Relaxed structures from a DFT study of H in place of O at the 180° domain wall on (21-30) in wurtzite ZnO

They can include metastable forms and reference structures, such as a clean host or a free molecule. Learned potentials proposed many of the starting structures, and made any amorphous part.

The defect with the wall at one place (HO107Zn108, charge +1), relaxed in r2SCAN+rVV10:
216
Lattice="10.3901 0 0 0 8.5351 0 -0.0003 3.0373 28.6637" pbc="T T T"
O 2.858 0.242 0.389
O 8.054 0.243 0.388
Zn 4.886 0.252 0.398
Zn 10.082 0.251 0.4
O 0.262 2.062 0.752
Zn 2.29 2.051 0.758
O 5.456 2.063 0.751
Zn 7.484 2.051 0.757
O 2.859 5.735 1.465
Zn 4.885 5.737 1.475
O 8.055 5.735 1.464
Zn 10.081 5.736 1.476
O 0.284 7.561 1.797
Zn 2.258 7.557 1.784
O 5.479 7.562 1.794
Zn 7.453 7.557 1.782
O 2.881 2.683 2.505
Zn 4.852 2.683 2.494
O 8.077 2.683 2.503
Zn 10.048 2.682 2.496
Zn 7.452 4.51 2.848
O 0.285 4.506 2.863
Zn 2.257 4.511 2.851
O 5.48 4.507 2.861
O 2.879 8.171 3.557
Zn 4.85 8.173 3.553
O 8.075 8.171 3.553
Zn 10.046 8.171 3.557
O 0.283 1.463 3.914
Zn 2.254 1.462 3.909
O 5.478 1.464 3.912
Zn 7.449 1.461 3.905
O 2.88 5.117 4.623
Zn 4.851 5.118 4.616
O 8.076 5.117 4.618
Zn 10.047 5.117 4.617
Zn 7.451 6.948 4.948
O 0.283 6.947 4.967
Zn 2.256 6.949 4.955
O 5.478 6.949 4.963
O 2.879 2.071 5.677
Zn 4.852 2.071 5.663
O 8.076 2.071 5.672
Zn 10.048 2.069 5.667
O 0.282 3.898 6.033
Zn 2.254 3.9 6.021
O 5.477 3.899 6.031
Zn 7.449 3.898 6.013
O 2.877 7.556 6.731
Zn 4.85 7.557 6.713
O 8.075 7.555 6.721
Zn 10.047 7.552 6.719
O 0.28 0.846 7.087
Zn 2.252 0.849 7.07
O 5.476 0.849 7.082
Zn 7.448 0.847 7.063
O 2.875 4.508 7.797
Zn 4.847 4.509 7.779
O 8.072 4.507 7.788
Zn 10.044 4.506 7.781
O 0.278 6.337 8.149
Zn 2.249 6.338 8.122
O 5.469 6.34 8.138
Zn 7.44 6.336 8.107
O 2.872 1.454 8.848
Zn 4.843 1.46 8.824
O 8.069 1.453 8.84
Zn 10.04 1.454 8.831
O 0.279 3.281 9.201
Zn 2.251 3.282 9.182
O 5.461 3.287 9.203
Zn 7.43 3.276 9.161
O 2.866 6.945 9.909
Zn 4.84 6.948 9.885
Zn 10.039 6.95 9.893
O 8.07 6.951 9.882
Zn 2.248 8.776 10.246
Zn 7.434 8.77 10.232
O 0.275 8.775 10.268
O 5.464 8.775 10.254
O 8.064 3.888 10.94
Zn 10.031 3.89 10.938
O 2.865 3.895 10.972
Zn 4.842 3.903 10.956
Zn 7.47 5.709 11.229
O 0.226 5.715 11.319
Zn 2.262 5.715 11.27
O 5.453 5.725 11.29
O 2.838 9.399 12.014
Zn 4.868 9.417 11.98
O 8.053 9.383 11.993
Zn 10.072 9.409 11.996
Zn 7.476 2.657 12.312
O 0.225 2.699 12.389
Zn 2.265 2.672 12.351
O 5.456 2.685 12.367
Zn 0.273 6.347 13.142
O 7.569 6.319 13.122
Zn 5.514 6.357 13.127
O 2.269 6.322 13.169
Zn 2.892 8.13 13.501
Zn 8.068 8.15 13.498
O 10.107 8.13 13.529
O 4.921 8.151 13.499
O 2.274 3.334 14.223
Zn 5.527 3.298 14.215
O 7.578 3.293 14.189
Zn 0.278 3.355 14.214
H 10.087 5.077 14.403
Zn 2.984 5.12 14.523
O 4.946 5.129 14.54
Zn 8.106 5.104 14.498
Zn 0.359 8.829 15.232
O 2.323 8.794 15.247
Zn 5.531 8.793 15.235
O 7.507 8.784 15.244
Zn 2.941 2.093 15.586
O 4.914 2.085 15.596
Zn 8.133 2.066 15.605
O 10.112 2.127 15.59
O 2.342 5.741 16.287
Zn 5.587 5.744 16.304
O 7.584 5.723 16.258
Zn 0.448 5.837 16.526
O 10.116 7.594 16.637
Zn 2.986 7.586 16.655
O 4.949 7.561 16.651
Zn 8.134 7.573 16.658
Zn 0.374 2.686 17.374
O 2.336 2.69 17.355
Zn 5.547 2.68 17.371
O 7.52 2.68 17.355
Zn 2.988 4.506 17.717
O 4.951 4.525 17.693
Zn 8.133 4.503 17.717
O 10.116 4.52 17.69
Zn 0.353 8.203 18.443
O 2.321 8.168 18.398
Zn 5.553 8.173 18.432
O 7.526 8.166 18.408
Zn 2.951 9.998 18.777
O 4.921 9.999 18.763
Zn 8.135 10 18.783
O 10.11 10.018 18.76
O 2.319 5.12 19.447
Zn 0.351 5.117 19.506
Zn 5.549 5.126 19.485
O 7.523 5.122 19.457
Zn 2.945 6.951 19.829
O 4.916 6.951 19.816
Zn 8.142 6.95 19.837
O 10.116 6.951 19.803
Zn 0.344 10.607 20.549
O 2.314 10.606 20.52
Zn 5.535 10.607 20.544
O 7.508 10.605 20.526
Zn 2.94 3.901 20.882
O 4.911 3.904 20.866
Zn 8.128 3.899 20.89
O 10.101 3.899 20.873
Zn 0.339 7.557 21.594
O 2.31 7.557 21.572
Zn 5.533 7.559 21.596
O 7.506 7.557 21.577
Zn 2.934 9.385 21.947
O 4.906 9.387 21.933
O 10.1 9.383 21.93
Zn 8.127 9.386 21.951
O 2.306 4.509 22.625
Zn 5.527 4.509 22.647
O 7.5 4.509 22.632
Zn 0.335 4.508 22.653
Zn 2.931 6.338 22.997
O 4.903 6.337 22.985
Zn 8.125 6.337 23.002
O 10.098 6.336 22.983
Zn 0.33 9.991 23.71
O 2.303 9.993 23.693
Zn 5.524 9.993 23.711
O 7.498 9.993 23.697
Zn 2.929 3.288 24.045
O 4.899 3.289 24.039
Zn 8.124 3.288 24.049
O 10.095 3.287 24.04
O 2.301 6.942 24.745
O 7.496 6.943 24.749
Zn 0.33 6.946 24.757
Zn 5.525 6.946 24.758
Zn 2.928 8.769 25.109
O 4.898 8.772 25.104
Zn 8.123 8.769 25.111
O 10.094 8.77 25.104
Zn 0.325 3.895 25.816
O 2.297 3.899 25.796
Zn 5.519 3.896 25.814
O 7.492 3.9 25.799
Zn 2.924 5.724 26.168
O 4.895 5.723 26.155
Zn 8.119 5.723 26.17
O 10.091 5.723 26.154
Zn 0.322 9.384 26.881
O 2.296 9.379 26.864
Zn 5.517 9.385 26.881
O 7.491 9.38 26.865
Zn 2.889 11.205 27.188
O 4.915 11.207 27.196
Zn 8.085 11.205 27.189
O 10.111 11.206 27.197
O 2.318 6.343 27.908
O 7.512 6.344 27.909
Zn 0.289 6.355 27.906
Zn 5.484 6.356 27.906
Zn 2.886 8.155 28.266
O 4.915 8.164 28.271
Zn 8.082 8.155 28.266
O 10.111 8.163 28.271

The defect with the wall at one place (HO107Zn108, charge +1), relaxed in r2SCAN+rVV10:
216
Lattice="10.3901 0 0 0 8.5351 0 -0.0003 3.0373 28.6637" pbc="T T T"
O 2.863 0.242 0.391
O 8.06 0.242 0.389
Zn 10.088 0.249 0.397
Zn 4.891 0.25 0.398
O 0.266 2.061 0.752
Zn 2.294 2.051 0.758
O 5.463 2.06 0.752
Zn 7.491 2.051 0.757
O 2.866 5.736 1.465
Zn 4.892 5.737 1.472
O 8.062 5.736 1.463
Zn 10.088 5.735 1.473
O 0.291 7.561 1.799
Zn 2.265 7.557 1.786
O 5.487 7.561 1.795
Zn 7.462 7.558 1.785
O 2.889 2.683 2.506
Zn 4.861 2.682 2.494
O 8.085 2.684 2.505
Zn 10.057 2.681 2.497
Zn 2.266 4.511 2.85
Zn 7.462 4.512 2.848
O 0.294 4.507 2.864
O 5.489 4.507 2.859
O 2.889 8.17 3.56
Zn 4.861 8.172 3.553
O 8.086 8.171 3.558
Zn 10.057 8.171 3.56
O 0.293 1.464 3.918
Zn 2.265 1.461 3.909
O 5.489 1.464 3.912
Zn 7.461 1.462 3.907
O 2.892 5.119 4.621
Zn 4.863 5.12 4.611
O 8.089 5.12 4.619
Zn 10.059 5.119 4.618
O 0.295 6.949 4.977
Zn 2.269 6.95 4.959
O 5.491 6.949 4.965
Zn 7.466 6.95 4.957
O 2.893 2.071 5.679
Zn 4.865 2.07 5.663
O 8.09 2.072 5.675
Zn 10.063 2.069 5.672
O 0.296 3.9 6.036
Zn 2.268 3.9 6.017
O 5.492 3.899 6.023
Zn 7.464 3.901 6.013
O 2.893 7.556 6.736
Zn 4.866 7.558 6.714
O 8.092 7.558 6.732
Zn 10.064 7.554 6.731
O 0.296 0.85 7.097
Zn 2.268 0.85 7.074
O 5.491 0.851 7.083
Zn 7.464 0.851 7.068
O 2.892 4.51 7.791
Zn 4.864 4.511 7.767
O 8.089 4.513 7.786
Zn 10.061 4.51 7.783
Zn 2.266 6.338 8.13
O 5.493 6.338 8.136
Zn 7.466 6.34 8.125
O 0.293 6.339 8.168
Zn 4.864 1.46 8.829
O 8.086 1.46 8.845
Zn 10.059 1.456 8.845
O 2.891 1.458 8.853
O 0.293 3.29 9.209
Zn 2.264 3.287 9.176
O 5.485 3.291 9.19
Zn 7.454 3.287 9.165
O 2.88 6.939 9.916
Zn 4.852 6.949 9.871
O 8.096 6.947 9.907
Zn 10.068 6.953 9.915
Zn 2.26 8.772 10.239
Zn 7.452 8.771 10.227
O 0.29 8.784 10.285
O 5.481 8.77 10.253
Zn 4.85 3.906 10.93
O 8.086 3.903 10.943
O 2.878 3.901 10.96
Zn 10.056 3.89 10.95
Zn 2.256 5.723 11.315
O 5.497 5.728 11.297
Zn 7.461 5.721 11.274
O 0.277 5.72 11.372
O 2.869 9.381 12.03
Zn 4.845 9.383 11.998
O 8.098 9.38 12.001
Zn 10.071 9.4 12.041
Zn 2.288 2.674 12.334
O 5.451 2.671 12.324
Zn 7.478 2.661 12.293
O 0.252 2.707 12.407
Zn 4.896 6.404 13.003
O 2.893 6.342 13.07
O 8.074 6.326 13.085
Zn 10.046 6.329 13.091
O 0.24 8.125 13.439
Zn 2.281 8.145 13.409
O 5.487 8.189 13.414
Zn 7.507 8.186 13.396
Zn 5.455 3.224 14.175
O 2.343 3.33 14.206
O 7.533 3.286 14.164
Zn 0.325 3.399 14.222
O 5.106 5.129 14.535
H 10.355 5.131 14.522
Zn 7.532 5.156 14.489
Zn 3.028 5.096 14.567
Zn 0.293 8.841 15.274
O 2.31 8.794 15.258
Zn 5.518 8.789 15.284
O 7.548 8.797 15.258
Zn 2.92 2.07 15.599
O 4.895 2.072 15.607
Zn 8.129 2.094 15.585
O 10.111 2.15 15.567
Zn 0.376 5.742 16.28
O 2.331 5.727 16.268
O 7.497 5.75 16.303
Zn 5.5 5.763 16.386
O 10.115 7.537 16.609
Zn 2.922 7.58 16.654
O 4.893 7.581 16.664
Zn 8.137 7.574 16.656
O 7.507 2.691 17.343
Zn 0.342 2.692 17.376
O 2.306 2.683 17.356
Zn 5.536 2.685 17.378
O 10.109 4.54 17.642
Zn 2.925 4.503 17.728
O 4.894 4.507 17.722
Zn 8.131 4.512 17.708
Zn 0.331 8.164 18.415
O 2.298 8.163 18.407
Zn 5.534 8.179 18.446
O 7.505 8.167 18.404
O 10.091 9.994 18.737
Zn 2.929 9.992 18.776
O 4.901 10.003 18.765
Zn 8.116 10 18.771
Zn 0.322 5.124 19.462
O 2.292 5.122 19.459
Zn 5.531 5.119 19.499
O 7.503 5.118 19.451
Zn 2.926 6.948 19.833
O 4.899 6.947 19.819
Zn 8.117 6.949 19.834
O 10.089 6.949 19.802
Zn 0.324 10.597 20.527
O 2.295 10.602 20.518
Zn 5.519 10.606 20.546
O 7.492 10.604 20.518
O 10.09 3.897 20.844
Zn 2.918 3.897 20.882
O 4.891 3.898 20.876
Zn 8.117 3.897 20.882
Zn 0.323 7.554 21.585
O 2.294 7.555 21.576
Zn 5.516 7.557 21.599
O 7.489 7.555 21.577
Zn 2.917 9.385 21.945
O 4.89 9.384 21.934
Zn 8.114 9.384 21.944
O 10.086 9.383 21.922
Zn 0.319 4.503 22.63
O 2.291 4.506 22.628
O 7.49 4.506 22.627
Zn 5.517 4.506 22.651
Zn 2.917 6.334 22.998
O 4.89 6.334 22.989
Zn 8.114 6.335 22.998
O 10.087 6.332 22.977
Zn 0.319 9.99 23.701
O 2.292 9.991 23.694
Zn 5.515 9.991 23.71
O 7.488 9.991 23.693
Zn 2.919 3.287 24.045
O 4.89 3.286 24.042
Zn 8.116 3.286 24.045
O 10.087 3.287 24.03
Zn 0.322 6.942 24.749
O 2.294 6.941 24.748
O 7.49 6.941 24.747
Zn 5.518 6.944 24.758
Zn 2.921 8.768 25.107
O 4.892 8.769 25.105
Zn 8.117 8.768 25.107
O 10.088 8.769 25.099
Zn 0.32 3.893 25.806
O 2.292 3.898 25.798
Zn 5.516 3.894 25.815
O 7.489 3.898 25.798
Zn 2.92 5.722 26.168
O 4.892 5.721 26.158
Zn 8.116 5.722 26.167
O 10.088 5.721 26.153
Zn 0.32 9.382 26.874
O 2.295 9.379 26.865
Zn 5.516 9.383 26.878
O 7.491 9.379 26.864
Zn 2.888 11.204 27.189
O 4.915 11.204 27.197
Zn 8.085 11.204 27.188
O 10.111 11.205 27.194
O 2.319 6.343 27.91
O 7.515 6.344 27.909
Zn 0.291 6.352 27.903
Zn 5.486 6.353 27.906
Zn 2.889 8.155 28.264
O 4.917 8.162 28.27
Zn 8.086 8.155 28.264
O 10.114 8.162 28.27

The defect with the wall at one place (HO107Zn108, charge +1), relaxed in r2SCAN+rVV10:
216
Lattice="10.3901 0 0 0 8.5351 0 -0.0003 3.0373 28.6637" pbc="T T T"
O 2.864 0.244 0.393
O 8.061 0.243 0.391
Zn 10.089 0.25 0.399
Zn 4.893 0.251 0.399
O 0.267 2.062 0.753
Zn 2.296 2.053 0.758
O 5.464 2.062 0.752
Zn 7.493 2.052 0.758
O 2.867 5.737 1.467
Zn 4.894 5.738 1.474
O 8.063 5.737 1.466
Zn 10.089 5.737 1.475
O 0.292 7.562 1.801
Zn 2.267 7.559 1.788
O 5.489 7.562 1.796
Zn 7.463 7.559 1.787
O 2.891 2.685 2.506
Zn 4.863 2.684 2.494
O 8.087 2.685 2.505
Zn 10.058 2.683 2.497
O 0.295 4.508 2.865
Zn 2.268 4.513 2.852
O 5.491 4.508 2.861
Zn 7.464 4.513 2.85
O 2.891 8.172 3.561
Zn 4.862 8.174 3.554
O 8.088 8.172 3.56
Zn 10.058 8.172 3.562
O 0.295 1.465 3.919
Zn 2.266 1.463 3.909
O 5.491 1.465 3.912
Zn 7.462 1.463 3.908
O 2.894 5.12 4.623
Zn 4.865 5.121 4.614
O 8.09 5.121 4.622
Zn 10.06 5.12 4.62
O 0.297 6.95 4.978
Zn 2.27 6.951 4.96
O 5.493 6.95 4.965
Zn 7.467 6.951 4.959
O 2.895 2.074 5.678
Zn 4.868 2.073 5.662
O 8.092 2.074 5.676
Zn 10.064 2.072 5.672
O 0.298 3.902 6.039
Zn 2.27 3.903 6.02
O 5.494 3.901 6.027
Zn 7.467 3.903 6.018
O 2.895 7.557 6.737
Zn 4.868 7.559 6.714
O 8.094 7.557 6.734
Zn 10.066 7.554 6.733
O 0.298 0.851 7.094
Zn 2.27 0.852 7.07
O 5.494 0.851 7.08
Zn 7.467 0.851 7.067
O 2.895 4.514 7.795
Zn 4.867 4.513 7.771
O 8.091 4.514 7.792
Zn 10.063 4.513 7.785
Zn 2.268 6.341 8.132
O 5.495 6.341 8.138
Zn 7.468 6.343 8.13
O 0.295 6.342 8.172
O 2.895 1.461 8.846
Zn 4.867 1.461 8.823
O 8.089 1.461 8.844
Zn 10.06 1.458 8.84
O 0.299 3.289 9.21
Zn 2.272 3.289 9.181
O 5.487 3.291 9.194
Zn 7.459 3.288 9.174
O 2.882 6.947 9.919
Zn 4.857 6.955 9.874
O 8.096 6.953 9.911
Zn 10.068 6.956 9.919
Zn 2.265 8.783 10.236
Zn 7.458 8.78 10.234
O 0.294 8.79 10.283
O 5.486 8.779 10.252
Zn 4.853 3.904 10.93
O 8.089 3.898 10.95
Zn 10.054 3.896 10.941
O 2.882 3.9 10.965
Zn 2.254 5.72 11.302
O 5.493 5.727 11.293
Zn 7.462 5.72 11.278
O 0.278 5.722 11.376
O 2.874 9.404 12.019
Zn 4.849 9.397 11.991
O 8.101 9.394 12.007
Zn 10.07 9.401 12.034
O 5.499 2.685 12.347
Zn 7.471 2.678 12.345
O 0.274 2.719 12.423
Zn 2.253 2.696 12.371
Zn 4.894 6.403 13.005
O 8.059 6.317 13.089
Zn 10.018 6.329 13.095
O 2.894 6.355 13.066
O 0.245 8.123 13.426
Zn 2.28 8.171 13.388
O 5.478 8.194 13.402
Zn 7.502 8.174 13.381
Zn 4.934 3.237 14.093
O 2.858 3.294 14.129
O 8.043 3.343 14.109
Zn 10.06 3.414 14.115
Zn 7.358 5.114 14.449
H 0.035 5.132 14.498
Zn 2.856 5.146 14.547
O 5.28 5.136 14.496
O 7.548 8.783 15.247
Zn 0.292 8.837 15.263
O 2.314 8.776 15.252
Zn 5.519 8.778 15.276
Zn 2.911 2.035 15.639
O 4.94 2.053 15.627
Zn 8.091 2.062 15.617
O 10.131 2.129 15.58
Zn 0.345 5.735 16.283
O 2.314 5.722 16.278
O 7.5 5.73 16.294
Zn 5.501 5.753 16.392
Zn 8.132 7.547 16.641
O 10.115 7.535 16.605
Zn 2.922 7.578 16.662
O 4.889 7.568 16.66
Zn 0.339 2.687 17.367
O 2.307 2.679 17.365
Zn 5.538 2.684 17.383
O 7.509 2.689 17.355
Zn 2.924 4.497 17.738
O 4.887 4.504 17.725
Zn 8.13 4.516 17.702
O 10.11 4.533 17.65
Zn 0.326 8.162 18.41
O 2.296 8.161 18.409
Zn 5.537 8.176 18.438
O 7.508 8.162 18.392
O 10.096 9.992 18.742
Zn 2.932 9.986 18.788
O 4.902 9.997 18.771
Zn 8.122 9.991 18.776
Zn 0.321 5.122 19.467
O 2.291 5.122 19.463
Zn 5.533 5.118 19.5
O 7.504 5.115 19.452
Zn 2.928 6.948 19.837
O 4.901 6.947 19.816
Zn 8.116 6.948 19.828
O 10.089 6.948 19.802
Zn 0.325 10.597 20.529
O 2.296 10.603 20.524
Zn 5.522 10.604 20.549
O 7.495 10.6 20.519
O 10.091 3.896 20.85
Zn 2.92 3.897 20.887
O 4.892 3.897 20.877
Zn 8.118 3.895 20.882
Zn 0.323 7.554 21.584
O 2.295 7.556 21.578
Zn 5.519 7.556 21.598
O 7.491 7.554 21.574
O 4.892 9.383 21.937
Zn 8.116 9.382 21.946
O 10.089 9.383 21.925
Zn 2.92 9.384 21.95
Zn 0.321 4.503 22.633
O 2.293 4.507 22.632
O 7.492 4.505 22.628
Zn 5.519 4.506 22.652
Zn 2.919 6.335 23
O 4.892 6.334 22.988
Zn 8.116 6.335 22.996
O 10.088 6.332 22.978
Zn 0.321 9.99 23.703
O 2.294 9.992 23.698
Zn 5.517 9.991 23.712
O 7.49 9.991 23.695
Zn 2.921 3.287 24.048
O 4.892 3.286 24.044
Zn 8.118 3.286 24.046
O 10.088 3.288 24.033
O 2.295 6.942 24.749
O 7.492 6.941 24.747
Zn 0.324 6.942 24.75
Zn 5.52 6.944 24.757
Zn 2.923 8.768 25.11
O 4.894 8.769 25.107
Zn 8.119 8.767 25.108
O 10.09 8.769 25.101
Zn 0.322 3.893 25.809
O 2.294 3.899 25.801
Zn 5.518 3.894 25.816
O 7.491 3.898 25.799
Zn 2.922 5.723 26.169
O 4.894 5.722 26.158
Zn 8.118 5.723 26.167
O 10.09 5.722 26.154
Zn 0.322 9.383 26.877
O 2.296 9.38 26.868
Zn 5.518 9.384 26.881
O 7.492 9.38 26.866
Zn 2.889 11.205 27.191
O 4.916 11.205 27.198
Zn 8.087 11.205 27.189
O 10.113 11.206 27.196
O 2.32 6.345 27.911
O 7.517 6.345 27.909
Zn 0.292 6.353 27.904
Zn 5.488 6.355 27.906
Zn 2.89 8.156 28.267
O 4.919 8.163 28.273
Zn 8.087 8.156 28.266
O 10.115 8.163 28.272

The defect with the wall at one place (HO107Zn108, charge +1), relaxed in r2SCAN+rVV10:
216
Lattice="10.3901 0 0 0 8.5351 0 -0.0003 3.0373 28.6637" pbc="T T T"
O 2.866 0.243 0.391
O 8.063 0.243 0.39
Zn 10.091 0.249 0.397
Zn 4.894 0.251 0.397
O 0.269 2.061 0.754
Zn 2.297 2.052 0.759
O 5.466 2.061 0.752
Zn 7.495 2.052 0.758
O 2.869 5.737 1.467
Zn 4.896 5.737 1.474
O 8.066 5.737 1.467
Zn 10.091 5.736 1.476
O 0.294 7.562 1.8
Zn 2.268 7.559 1.786
O 5.491 7.562 1.794
Zn 7.465 7.559 1.785
O 2.893 2.685 2.507
Zn 4.865 2.683 2.494
O 8.089 2.685 2.506
Zn 10.06 2.682 2.498
O 0.297 4.508 2.866
Zn 2.27 4.512 2.852
O 5.493 4.507 2.861
Zn 7.466 4.512 2.851
O 2.893 8.172 3.56
Zn 4.864 8.174 3.552
O 8.09 8.172 3.559
Zn 10.06 8.172 3.561
O 0.297 1.465 3.92
Zn 2.268 1.463 3.909
O 5.493 1.465 3.912
Zn 7.464 1.463 3.909
O 2.895 5.12 4.624
Zn 4.867 5.121 4.613
O 8.092 5.12 4.622
Zn 10.062 5.12 4.621
O 0.298 6.951 4.978
Zn 2.272 6.951 4.958
O 5.495 6.95 4.962
Zn 7.469 6.951 4.957
O 2.896 2.074 5.678
Zn 4.869 2.073 5.662
O 8.093 2.074 5.677
Zn 10.065 2.071 5.672
O 0.299 3.902 6.04
Zn 2.271 3.902 6.02
O 5.496 3.9 6.027
Zn 7.468 3.902 6.019
O 2.896 7.559 6.734
Zn 4.869 7.561 6.709
O 8.095 7.559 6.731
Zn 10.067 7.556 6.731
O 0.299 0.852 7.097
Zn 2.271 0.853 7.072
O 5.496 0.852 7.081
Zn 7.469 0.852 7.071
O 2.896 4.514 7.795
Zn 4.868 4.513 7.77
O 8.092 4.513 7.794
Zn 10.063 4.513 7.786
Zn 2.269 6.342 8.128
O 5.496 6.342 8.132
Zn 7.469 6.344 8.126
O 0.296 6.342 8.17
O 2.895 1.462 8.848
Zn 4.868 1.463 8.824
O 8.089 1.462 8.848
Zn 10.06 1.461 8.841
O 0.299 3.292 9.215
Zn 2.272 3.29 9.182
O 5.488 3.292 9.194
Zn 7.46 3.29 9.178
O 2.881 6.949 9.914
Zn 4.854 6.957 9.864
O 8.098 6.955 9.905
Zn 10.068 6.957 9.915
Zn 2.266 8.784 10.241
Zn 7.46 8.78 10.241
O 0.293 8.79 10.284
O 5.486 8.778 10.254
Zn 4.853 3.906 10.932
Zn 10.056 3.899 10.948
O 2.881 3.905 10.966
O 8.089 3.901 10.956
Zn 2.252 5.728 11.301
O 5.496 5.732 11.283
Zn 7.466 5.727 11.273
O 0.275 5.729 11.379
O 2.869 9.402 12.023
Zn 4.842 9.402 11.984
O 8.095 9.387 12.016
Zn 10.064 9.403 12.028
O 5.496 2.687 12.345
Zn 7.465 2.674 12.338
O 0.269 2.72 12.427
Zn 2.248 2.697 12.362
Zn 4.896 6.41 12.986
O 8.051 6.327 13.084
Zn 10.011 6.332 13.096
O 2.898 6.363 13.058
O 0.271 8.128 13.44
Zn 2.248 8.177 13.418
O 5.489 8.204 13.421
Zn 7.46 8.186 13.422
Zn 4.901 3.214 14.111
O 2.9 3.283 14.13
O 8.053 3.329 14.126
Zn 10.018 3.369 14.146
Zn 7.351 5.115 14.428
H 0 5.138 14.494
O 5.268 5.137 14.48
Zn 2.9 5.154 14.537
O 2.84 8.791 15.169
Zn 4.875 8.801 15.172
O 8.078 8.801 15.163
Zn 10.095 8.852 15.166
O 0.25 2.147 15.503
Zn 2.29 2.072 15.528
O 5.474 2.065 15.542
Zn 7.5 2.067 15.532
Zn 0.332 5.722 16.236
O 2.307 5.709 16.259
O 7.497 5.727 16.276
Zn 5.498 5.757 16.376
O 10.149 7.519 16.613
Zn 2.872 7.55 16.693
Zn 8.107 7.529 16.663
O 4.891 7.553 16.678
Zn 0.298 2.695 17.411
O 2.317 2.679 17.379
Zn 5.507 2.689 17.416
O 7.531 2.694 17.378
O 10.108 4.542 17.639
Zn 2.918 4.493 17.729
O 4.883 4.508 17.715
Zn 8.127 4.517 17.692
Zn 0.317 8.153 18.403
O 2.287 8.16 18.42
Zn 5.531 8.172 18.428
O 7.504 8.16 18.392
Zn 2.927 9.987 18.781
O 4.898 9.992 18.775
Zn 8.116 9.99 18.776
O 10.09 9.982 18.752
O 7.501 5.119 19.446
Zn 0.321 5.128 19.458
O 2.291 5.125 19.457
Zn 5.531 5.123 19.494
Zn 2.93 6.945 19.844
O 4.901 6.949 19.82
Zn 8.114 6.947 19.834
O 10.085 6.948 19.807
Zn 0.327 10.595 20.537
O 2.296 10.601 20.525
O 7.493 10.598 20.524
Zn 5.522 10.603 20.555
O 10.091 3.897 20.841
Zn 2.918 3.897 20.88
O 4.891 3.898 20.87
Zn 8.116 3.895 20.874
Zn 0.322 7.553 21.586
O 2.294 7.555 21.582
Zn 5.518 7.556 21.6
O 7.49 7.555 21.577
O 4.891 9.383 21.941
O 10.088 9.382 21.93
Zn 2.919 9.384 21.952
Zn 8.116 9.382 21.95
Zn 0.319 4.502 22.627
O 2.292 4.505 22.627
Zn 5.519 4.505 22.647
O 7.492 4.504 22.622
Zn 2.919 6.332 23.001
O 4.891 6.332 22.989
Zn 8.116 6.332 22.997
O 10.088 6.33 22.979
Zn 0.321 9.99 23.707
O 2.294 9.992 23.7
Zn 5.517 9.991 23.715
O 7.49 9.991 23.699
Zn 2.921 3.288 24.045
O 4.892 3.288 24.041
Zn 8.117 3.287 24.043
O 10.089 3.288 24.03
O 7.492 6.94 24.747
Zn 0.324 6.941 24.75
O 2.296 6.941 24.75
Zn 5.52 6.943 24.758
Zn 2.924 8.767 25.111
O 4.894 8.768 25.108
Zn 8.12 8.766 25.11
O 10.09 8.767 25.103
Zn 0.322 3.893 25.806
O 2.295 3.898 25.799
Zn 5.518 3.894 25.814
O 7.492 3.898 25.797
Zn 2.923 5.722 26.17
O 4.895 5.721 26.159
Zn 8.119 5.722 26.168
O 10.09 5.721 26.155
Zn 0.323 9.382 26.878
O 2.297 9.379 26.868
Zn 5.519 9.383 26.881
O 7.493 9.379 26.867
Zn 2.89 11.205 27.189
O 4.917 11.205 27.197
Zn 8.088 11.205 27.188
O 10.114 11.205 27.194
O 2.322 6.344 27.912
O 7.518 6.344 27.91
Zn 0.293 6.352 27.905
Zn 5.49 6.354 27.906
Zn 2.892 8.155 28.267
O 4.92 8.162 28.273
Zn 8.089 8.155 28.267
O 10.117 8.162 28.273
